Relaxed structures: Zn0.375Cd0.625Se/Zn0.5625Cd0.4375Te on GaSb(001)

Each layer is strained to the substrate's lattice, and an alloy is one quasirandom cell.

A superlattice of the two layers (Cd26Se24Te24Zn22), relaxed in r2SCAN:
96
Lattice="8.6394 0 0 0 8.6394 0 0 0 36.5261" pbc="T T T"
Zn 0.027 0.093 0.777
Cd 4.311 0.098 0.767
Cd 0.015 4.234 0.769
Cd 4.301 4.22 0.787
Se 6.605 0.152 2.147
Se 2.045 0.139 2.192
Se 2.155 4.182 2.336
Se 6.48 4.173 2.293
Zn 6.528 2.113 3.642
Cd 2.11 6.521 3.601
Cd 6.527 6.524 3.557
Zn 2.105 2.114 3.671
Se 4.323 2.031 4.871
Se 8.628 2.155 5.016
Se 4.329 6.59 5.014
Se 8.624 6.48 5.149
Zn 4.318 0.03 6.303
Zn 8.627 0.029 6.344
Cd 4.316 4.269 6.325
Zn 8.627 4.289 6.354
Se 2.159 0.008 7.581
Se 6.467 0.008 7.588
Se 2.037 4.325 7.712
Se 6.588 4.326 7.719
Cd 2.113 2.119 9.167
Cd 6.516 2.12 9.166
Cd 2.117 6.536 9.192
Cd 6.513 6.536 9.194
Se 4.317 2.16 10.615
Se 8.631 2.041 10.736
Se 4.316 6.482 10.686
Se 8.634 6.603 10.802
Cd 4.323 0.036 12.18
Zn 8.625 0.036 12.153
Cd 4.326 4.286 12.172
Cd 8.631 4.292 12.151
Se 2.026 0.108 13.541
Se 6.605 0.094 13.569
Se 2.152 4.2 13.673
Se 6.486 4.212 13.701
Zn 2.105 2.109 14.982
Zn 6.535 2.11 14.989
Cd 2.109 6.515 14.972
Cd 6.543 6.514 15.043
Se 4.313 2.03 16.194
Se 0.009 2.149 16.365
Se 4.299 6.595 16.433
Se 0.037 6.455 16.598
Zn 0.025 0.046 17.749
Zn 4.296 0.071 17.695
Cd 4.293 4.237 17.698
Zn 0.028 4.235 17.78
Te 6.466 0.04 19.168
Te 2.176 0.108 19.261
Te 6.559 4.304 19.32
Te 2.085 4.212 19.416
Zn 2.156 2.101 20.966
Cd 6.487 2.111 21.034
Cd 2.157 6.538 20.967
Cd 6.489 6.552 20.968
Te 0.126 2.045 22.631
Te 4.199 2.054 22.622
Te 0.003 6.583 22.744
Te 4.322 6.58 22.735
Zn 0.038 0.032 24.314
Zn 4.283 0.034 24.317
Cd 0.051 4.275 24.298
Cd 4.274 4.28 24.301
Te 6.489 0.12 25.777
Te 2.15 0.006 25.899
Te 6.484 4.217 25.993
Te 2.162 4.323 26.119
Zn 2.15 2.102 27.516
Zn 6.5 2.101 27.516
Zn 2.153 6.546 27.51
Cd 6.515 6.555 27.504
Te 4.323 2.05 28.999
Te 0.007 2.137 29.068
Te 4.224 6.589 29.096
Te 0.119 6.495 29.17
Zn 0.036 0.027 30.649
Zn 0.037 4.288 30.623
Zn 4.282 0.031 30.668
Cd 4.269 4.289 30.672
Te 6.484 8.621 32.098
Te 2.152 0.083 32.228
Te 6.595 4.357 32.202
Te 2.03 4.226 32.34
Zn 2.103 2.11 33.889
Cd 6.523 2.131 33.866
Cd 2.114 6.513 33.956
Cd 6.537 6.531 33.961
Te 4.221 2.166 35.421
Te 0.087 2.052 35.564
Te 4.326 6.472 35.662
Te 0.006 6.588 35.798
